Relaxed surfaces of MgMo2O4 (Pnma)

Miller indices refer to the conventional cell with roughly a = 9.4 Å, b = 3.0 Å, c = 10.9 Å. A slab's termination, or an adsorbate's site, needn't be the most stable one. Unless it was free, the lattice is the bulk crystal's, which may come from another functional.

A (100) slab with H added as an adsorbate (1 H, 8 Mg, 16 Mo and 32 O atoms, net moment 1 μB), relaxed in r2SCAN+U with the first 16 atoms held:
57
Lattice="5.8661 0 0 2.855 11.0173 0 0 0 23.9817" pbc="T T F"
O 3.683 3.262 6.642
O 6.616 3.262 6.642
Mg 2.203 1.899 6.779
Mg 5.136 1.899 6.779
O 0.715 0.521 7.214
O 3.648 0.52 7.216
O 2.089 6.247 7.472
O 5.022 6.247 7.473
Mo 5.025 9.933 7.521
Mo 7.958 9.933 7.521
O 3.561 8.619 7.804
O 6.494 8.62 7.808
Mo 2.227 4.266 7.876
Mo 5.161 4.266 7.876
Mo 3.564 6.84 8.793
Mo 6.497 6.84 8.793
O 2.213 2.391 8.871
O 5.147 2.395 8.873
Mo 0.757 1.083 9.42
Mo 3.691 1.088 9.424
O 3.682 4.749 9.422
O 6.619 4.738 9.357
O 5.082 10.489 9.497
O 8.011 10.483 9.501
O 2.102 7.7 10.281
O 5.034 7.713 10.281
Mg 3.57 9.219 10.711
Mg 6.523 9.228 10.693
Mg 2.159 3.808 10.782
Mg 5.141 3.814 10.768
O 0.682 2.201 11.22
O 3.614 2.203 11.233
O 6.576 5.062 11.853
O 3.659 5.035 12.007
Mo 2.168 6.587 12.108
Mo 5.139 6.588 12.085
O 5.14 10.248 12.061
O 8.067 10.265 12.092
Mo 2.135 1.391 12.681
Mo 5.086 1.396 12.692
O 3.633 7.92 12.703
O 6.58 7.938 12.679
O 2.158 3.179 13.555
O 5.079 3.179 13.636
Mo 3.727 9.833 13.559
Mo 6.558 9.833 13.564
O 0.671 0.762 14.028
O 3.601 0.771 14.01
Mo 3.603 4.451 13.986
Mo 6.566 4.443 14.254
O 5.087 6.055 14.341
O 2.158 6.134 14.352
Mg 3.69 7.4 14.699
Mg 6.512 7.396 14.698
O 5.127 8.84 14.887
O 8.062 8.912 15.043
H 8.076 9.467 15.832

A (100) slab with H added as an adsorbate (1 H, 8 Mg, 16 Mo and 32 O atoms, net moment 1 μB), relaxed in r2SCAN+U with the first 16 atoms held:
57
Lattice="5.8661 0 0 2.855 11.0173 0 0 0 23.9817" pbc="T T F"
O 3.683 3.262 6.642
O 6.616 3.262 6.642
Mg 2.203 1.899 6.779
Mg 5.136 1.899 6.779
O 0.715 0.521 7.214
O 3.648 0.52 7.216
O 2.089 6.247 7.472
O 5.022 6.247 7.473
Mo 5.025 9.933 7.521
Mo 7.958 9.933 7.521
O 3.561 8.619 7.804
O 6.494 8.62 7.808
Mo 2.227 4.266 7.876
Mo 5.161 4.266 7.876
Mo 3.564 6.84 8.793
Mo 6.497 6.84 8.793
O 2.21 2.396 8.884
O 5.145 2.397 8.888
Mo 0.758 1.069 9.415
Mo 3.686 1.078 9.429
O 3.678 4.744 9.437
O 6.618 4.733 9.369
O 5.084 10.486 9.495
O 8.009 10.493 9.488
O 2.102 7.683 10.27
O 5.038 7.686 10.274
Mg 5.147 3.8 10.707
Mg 2.159 3.775 10.752
Mg 3.596 9.201 10.769
Mg 6.521 9.218 10.756
O 0.676 2.174 11.24
O 3.602 2.198 11.249
O 6.564 4.984 11.902
O 8.042 10.276 12.049
O 3.683 4.953 12.071
Mo 2.16 6.56 12.09
Mo 5.134 6.561 12.092
O 5.105 10.288 12.081
Mo 5.069 1.323 12.646
O 3.632 7.904 12.627
O 6.571 7.926 12.608
Mo 2.133 1.387 12.734
Mo 3.646 9.79 13.592
Mo 6.585 9.799 13.596
O 2.14 3.147 13.771
O 0.626 0.762 14.017
O 3.622 0.769 14.032
O 5.017 2.974 14.05
Mo 3.548 4.486 14.061
Mo 6.524 4.467 14.288
O 2.134 6.064 14.293
O 5.058 6.079 14.346
Mg 3.629 7.455 14.726
Mg 6.549 7.451 14.737
H 4.931 2.321 14.766
O 5.108 8.834 14.839
O 8.034 8.81 14.847

A (100) slab with H added as an adsorbate (1 H, 8 Mg, 16 Mo and 32 O atoms, net moment 1 μB), relaxed in r2SCAN+U with the first 16 atoms held:
57
Lattice="5.8661 0 0 2.855 11.0173 0 0 0 23.9817" pbc="T T F"
O 3.683 3.262 6.642
O 6.616 3.262 6.642
Mg 2.203 1.899 6.779
Mg 5.136 1.899 6.779
O 0.715 0.521 7.214
O 3.648 0.52 7.216
O 2.089 6.247 7.472
O 5.022 6.247 7.473
Mo 5.025 9.933 7.521
Mo 7.958 9.933 7.521
O 3.561 8.619 7.804
O 6.494 8.62 7.808
Mo 2.227 4.266 7.876
Mo 5.161 4.266 7.876
Mo 3.564 6.84 8.793
Mo 6.497 6.84 8.793
O 2.215 2.398 8.888
O 5.143 2.396 8.889
Mo 0.759 1.076 9.423
Mo 3.688 1.069 9.426
O 3.688 4.734 9.366
O 6.616 4.741 9.435
O 5.081 10.485 9.495
O 8.02 10.492 9.488
O 2.094 7.69 10.267
O 5.024 7.678 10.276
Mg 2.215 3.771 10.75
Mg 5.1 3.792 10.703
Mg 3.572 9.218 10.757
Mg 6.494 9.196 10.772
O 3.599 2.178 11.246
O 0.666 2.188 11.25
O 3.627 4.972 11.903
O 6.529 4.955 12.057
Mo 2.177 6.554 12.074
Mo 5.062 6.556 12.105
O 5.081 10.283 12.081
O 8.016 10.283 12.054
O 3.601 7.921 12.608
O 6.546 7.896 12.622
Mo 5.056 1.328 12.661
Mo 2.125 1.382 12.733
Mo 3.621 9.789 13.597
Mo 6.56 9.783 13.591
O 2.112 3.133 13.791
O 0.62 0.757 14.027
O 3.609 0.753 14.024
Mo 6.551 4.467 14.048
O 5.07 2.966 14.089
Mo 3.566 4.467 14.304
O 2.11 6.057 14.288
O 5.063 6.068 14.331
Mg 3.607 7.442 14.735
Mg 6.533 7.444 14.723
H 5.146 2.325 14.817
O 5.081 8.818 14.835
O 8.016 8.803 14.846

A (100) slab with H added as an adsorbate (1 H, 8 Mg, 16 Mo and 32 O atoms, net moment 1 μB), relaxed in r2SCAN+U with the first 16 atoms held:
57
Lattice="5.8661 0 0 2.855 11.0173 0 0 0 23.9817" pbc="T T F"
O 3.683 3.262 6.642
O 6.616 3.262 6.642
Mg 2.203 1.899 6.779
Mg 5.136 1.899 6.779
O 0.715 0.521 7.214
O 3.648 0.52 7.216
O 2.089 6.247 7.472
O 5.022 6.247 7.473
Mo 5.025 9.933 7.521
Mo 7.958 9.933 7.521
O 3.561 8.619 7.804
O 6.494 8.62 7.808
Mo 2.227 4.266 7.876
Mo 5.161 4.266 7.876
Mo 3.564 6.84 8.793
Mo 6.497 6.84 8.793
O 2.21 2.394 8.887
O 5.141 2.392 8.887
Mo 0.755 1.059 9.415
Mo 3.685 1.061 9.424
O 3.687 4.731 9.366
O 6.613 4.731 9.419
O 5.082 10.486 9.495
O 8.014 10.482 9.495
O 2.099 7.674 10.294
O 5.04 7.717 10.273
Mg 2.159 3.71 10.698
Mg 5.101 3.687 10.685
Mg 3.586 9.207 10.782
Mg 6.509 9.208 10.78
O 0.666 2.155 11.225
O 3.594 2.163 11.24
O 3.596 4.941 11.823
O 6.575 4.928 12.011
Mo 5.102 6.479 12.077
Mo 2.148 6.556 12.117
O 5.099 10.243 12.096
O 8.031 10.201 12.086
Mo 5.069 1.311 12.699
Mo 2.102 1.356 12.729
O 3.64 7.819 12.698
O 6.529 7.839 12.703
O 5.023 3.121 13.637
Mo 3.644 9.733 13.627
Mo 6.568 9.75 13.617
O 1.96 3.191 13.711
Mo 3.552 4.434 13.77
O 0.645 0.703 14.029
O 3.581 0.732 14.011
Mo 6.377 4.547 14.03
O 2.113 6.015 14.313
Mg 3.657 7.37 14.835
Mg 6.606 7.453 14.881
O 5.103 8.758 14.859
O 8.064 8.775 14.907
O 5.294 6.024 15.561
H 5.324 5.698 16.469

A (100) slab with H added as an adsorbate (1 H, 8 Mg, 16 Mo and 32 O atoms, net moment 1 μB), relaxed in r2SCAN+U with the first 16 atoms held:
57
Lattice="5.8661 0 0 2.855 11.0173 0 0 0 23.9817" pbc="T T F"
O 3.683 3.262 6.642
O 6.616 3.262 6.642
Mg 2.203 1.899 6.779
Mg 5.136 1.899 6.779
O 0.715 0.521 7.214
O 3.648 0.52 7.216
O 2.089 6.247 7.472
O 5.022 6.247 7.473
Mo 5.025 9.933 7.521
Mo 7.958 9.933 7.521
O 3.561 8.619 7.804
O 6.494 8.62 7.808
Mo 2.227 4.266 7.876
Mo 5.161 4.266 7.876
Mo 3.564 6.84 8.793
Mo 6.497 6.84 8.793
O 2.205 2.408 8.917
O 5.159 2.402 8.911
Mo 0.764 1.035 9.407
Mo 3.69 1.064 9.397
O 3.683 4.717 9.417
O 6.616 4.724 9.415
O 5.111 10.499 9.474
O 7.99 10.515 9.46
O 2.086 7.656 10.264
O 5.056 7.673 10.272
Mg 6.588 9.29 10.647
Mg 2.19 3.691 10.693
Mg 5.137 3.686 10.697
Mg 3.682 9.246 11.188
O 0.694 2.079 11.263
O 3.639 2.071 11.29
O 3.668 4.909 11.976
O 6.599 4.895 11.975
Mo 2.189 6.52 12.024
Mo 5.136 6.524 12.03
O 7.949 10.196 12.015
O 5.247 10.219 12.056
O 3.653 7.827 12.582
Mo 2.172 1.238 12.688
Mo 5.095 1.207 12.692
O 6.585 7.796 12.707
Mo 6.614 9.707 13.516
O 2.145 3.028 13.71
O 5.096 3.01 13.7
Mo 3.624 4.359 13.948
Mo 6.542 4.366 13.944
O 3.618 0.653 14.045
O 0.707 0.594 14.103
O 2.165 5.973 14.266
O 5.091 5.982 14.271
Mg 3.643 7.397 14.474
Mg 6.574 7.327 14.736
O 8.09 8.737 15.024
O 5.083 8.752 14.995
Mo 3.651 10.109 15.175
H 3.626 10.521 16.828

A (100) slab with H added as an adsorbate (1 H, 8 Mg, 16 Mo and 32 O atoms, net moment 3 μB), relaxed in r2SCAN+U with the first 16 atoms held:
57
Lattice="5.8661 0 0 2.855 11.0173 0 0 0 23.9817" pbc="T T F"
O 3.683 3.262 6.642
O 6.616 3.262 6.642
Mg 2.203 1.899 6.779
Mg 5.136 1.899 6.779
O 0.715 0.521 7.214
O 3.648 0.52 7.216
O 2.089 6.247 7.472
O 5.022 6.247 7.473
Mo 5.025 9.933 7.521
Mo 7.958 9.933 7.521
O 3.561 8.619 7.804
O 6.494 8.62 7.808
Mo 2.227 4.266 7.876
Mo 5.161 4.266 7.876
Mo 3.564 6.84 8.793
Mo 6.497 6.84 8.793
O 2.203 2.409 8.918
O 5.158 2.404 8.91
Mo 0.76 1.036 9.409
Mo 3.689 1.065 9.394
O 3.683 4.716 9.416
O 6.616 4.724 9.414
O 5.112 10.502 9.473
O 7.988 10.515 9.459
O 2.086 7.658 10.268
O 5.056 7.671 10.273
Mg 6.563 9.288 10.647
Mg 2.202 3.696 10.695
Mg 5.151 3.697 10.692
Mg 3.66 9.236 11.194
O 0.674 2.083 11.259
O 3.62 2.062 11.285
O 3.668 4.909 11.976
O 6.601 4.896 11.974
Mo 2.189 6.519 12.028
Mo 5.138 6.523 12.037
O 7.925 10.203 12.004
O 5.224 10.208 12.068
O 3.659 7.823 12.592
Mo 2.149 1.236 12.678
Mo 5.066 1.219 12.686
O 6.586 7.793 12.714
Mo 6.633 9.704 13.519
O 2.14 3.033 13.684
O 5.089 3.013 13.688
Mo 3.62 4.357 13.948
Mo 6.536 4.365 13.942
O 3.592 0.655 14.034
O 0.671 0.624 14.115
O 2.162 5.96 14.265
O 5.091 5.982 14.275
Mg 3.623 7.377 14.488
Mg 6.602 7.326 14.749
O 8.104 8.74 14.981
O 5.091 8.723 15.054
Mo 3.784 10.114 15.063
H 3.485 10.582 16.65

A (100) slab with H added as an adsorbate (1 H, 8 Mg, 16 Mo and 32 O atoms, net moment 1 μB), relaxed in r2SCAN+U with the first 16 atoms held:
57
Lattice="5.8661 0 0 2.855 11.0173 0 0 0 23.9817" pbc="T T F"
O 3.683 3.262 6.642
O 6.616 3.262 6.642
Mg 2.203 1.899 6.779
Mg 5.136 1.899 6.779
O 0.715 0.521 7.214
O 3.648 0.52 7.216
O 2.089 6.247 7.472
O 5.022 6.247 7.473
Mo 5.025 9.933 7.521
Mo 7.958 9.933 7.521
O 3.561 8.619 7.804
O 6.494 8.62 7.808
Mo 2.227 4.266 7.876
Mo 5.161 4.266 7.876
Mo 3.564 6.84 8.793
Mo 6.497 6.84 8.793
O 2.209 2.397 8.883
O 5.146 2.394 8.883
Mo 0.756 1.072 9.41
Mo 3.686 1.079 9.422
O 3.687 4.735 9.363
O 6.615 4.742 9.426
O 5.08 10.485 9.5
O 8.012 10.492 9.495
O 2.103 7.705 10.266
O 5.035 7.696 10.271
Mg 6.513 9.221 10.744
Mg 2.234 3.845 10.751
Mg 5.099 3.83 10.767
Mg 3.578 9.214 10.757
O 3.603 2.192 11.236
O 0.663 2.145 11.253
O 3.645 5.049 11.865
O 6.593 5.01 12.007
Mo 2.201 6.595 12.088
Mo 5.1 6.591 12.106
O 5.126 10.3 12.105
O 8.039 10.281 12.089
O 3.639 7.957 12.613
O 6.571 7.952 12.627
Mo 2.104 1.406 12.677
Mo 5.081 1.391 12.679
O 5.086 3.16 13.618
Mo 3.65 9.811 13.605
Mo 6.585 9.759 13.598
O 2.141 3.148 13.665
O 0.656 0.791 14.021
Mo 6.539 4.46 13.992
O 3.589 0.799 14.135
Mo 3.605 4.464 14.222
O 2.142 6.086 14.311
O 5.083 6.086 14.303
Mg 3.627 7.439 14.729
Mg 6.563 7.421 14.748
O 5.118 8.828 14.851
O 8.038 8.829 14.854
H 3.585 1.241 14.991

A (100) slab with H added as an adsorbate (1 H, 8 Mg, 16 Mo and 32 O atoms, net moment 1 μB), relaxed in r2SCAN+U with the first 16 atoms held:
57
Lattice="5.8661 0 0 2.855 11.0173 0 0 0 23.9817" pbc="T T F"
O 3.683 3.262 6.642
O 6.616 3.262 6.642
Mg 2.203 1.899 6.779
Mg 5.136 1.899 6.779
O 0.715 0.521 7.214
O 3.648 0.52 7.216
O 2.089 6.247 7.472
O 5.022 6.247 7.473
Mo 5.025 9.933 7.521
Mo 7.958 9.933 7.521
O 3.561 8.619 7.804
O 6.494 8.62 7.808
Mo 2.227 4.266 7.876
Mo 5.161 4.266 7.876
Mo 3.564 6.84 8.793
Mo 6.497 6.84 8.793
O 2.204 2.396 8.89
O 5.147 2.398 8.894
Mo 0.753 1.064 9.414
Mo 3.684 1.085 9.431
O 3.683 4.744 9.423
O 6.621 4.733 9.361
O 5.084 10.488 9.5
O 8.005 10.489 9.496
O 2.102 7.689 10.269
O 5.037 7.702 10.264
Mg 2.19 3.839 10.749
Mg 5.154 3.823 10.75
Mg 6.52 9.233 10.732
Mg 3.58 9.192 10.775
O 0.664 2.133 11.262
O 3.601 2.203 11.256
O 6.58 5.007 11.867
O 3.656 5.019 12.005
Mo 2.153 6.579 12.106
Mo 5.149 6.583 12.083
O 5.125 10.301 12.105
O 8.044 10.284 12.087
O 3.64 7.921 12.623
O 6.57 7.969 12.596
Mo 2.102 1.406 12.698
Mo 5.081 1.395 12.699
Mo 3.652 9.795 13.601
Mo 6.588 9.753 13.595
O 2.166 3.127 13.727
O 5.051 3.12 13.735
O 0.654 0.773 14.028
Mo 3.603 4.468 13.986
O 3.588 0.777 14.148
Mo 6.531 4.444 14.268
O 2.142 6.08 14.301
O 5.08 6.083 14.299
Mg 3.632 7.429 14.711
Mg 6.561 7.413 14.765
O 5.123 8.821 14.848
O 8.037 8.816 14.85
H 3.594 1.209 15.006

A (100) slab (8 Mg, 16 Mo and 32 O atoms), relaxed in r2SCAN+U with the first 16 atoms held:
56
Lattice="5.8661 0 0 2.855 11.0173 0 0 0 23.9817" pbc="T T F"
O 3.683 3.262 6.642
O 6.616 3.262 6.642
Mg 2.203 1.899 6.779
Mg 5.136 1.899 6.779
O 0.715 0.521 7.214
O 3.648 0.52 7.216
O 2.089 6.247 7.472
O 5.022 6.247 7.473
Mo 5.025 9.933 7.521
Mo 7.958 9.933 7.521
O 3.561 8.619 7.804
O 6.494 8.62 7.808
Mo 2.227 4.266 7.876
Mo 5.161 4.266 7.876
Mo 3.564 6.84 8.793
Mo 6.497 6.84 8.793
O 2.213 2.396 8.881
O 5.146 2.396 8.88
Mo 0.758 1.069 9.417
Mo 3.691 1.069 9.417
O 3.682 4.733 9.412
O 6.615 4.732 9.412
O 5.084 10.49 9.491
O 8.017 10.49 9.491
O 2.103 7.695 10.258
O 5.036 7.695 10.258
Mg 2.18 3.719 10.71
Mg 5.113 3.719 10.711
Mg 3.599 9.228 10.775
Mg 6.532 9.228 10.773
O 0.679 2.184 11.224
O 3.612 2.184 11.224
O 3.651 4.981 11.992
O 6.584 4.98 11.992
Mo 2.181 6.577 12.065
Mo 5.114 6.577 12.065
O 5.105 10.24 12.07
O 8.038 10.24 12.07
O 3.636 7.903 12.603
O 6.569 7.903 12.603
Mo 2.138 1.331 12.69
Mo 5.071 1.33 12.691
Mo 3.651 9.773 13.607
Mo 6.584 9.773 13.607
O 2.132 3.11 13.675
O 5.064 3.11 13.676
O 0.662 0.737 14.011
O 3.595 0.737 14.01
Mo 3.595 4.424 13.963
Mo 6.528 4.424 13.963
O 2.139 6.028 14.267
O 5.072 6.028 14.268
Mg 3.626 7.406 14.705
Mg 6.559 7.406 14.705
O 5.106 8.769 14.841
O 8.039 8.769 14.841
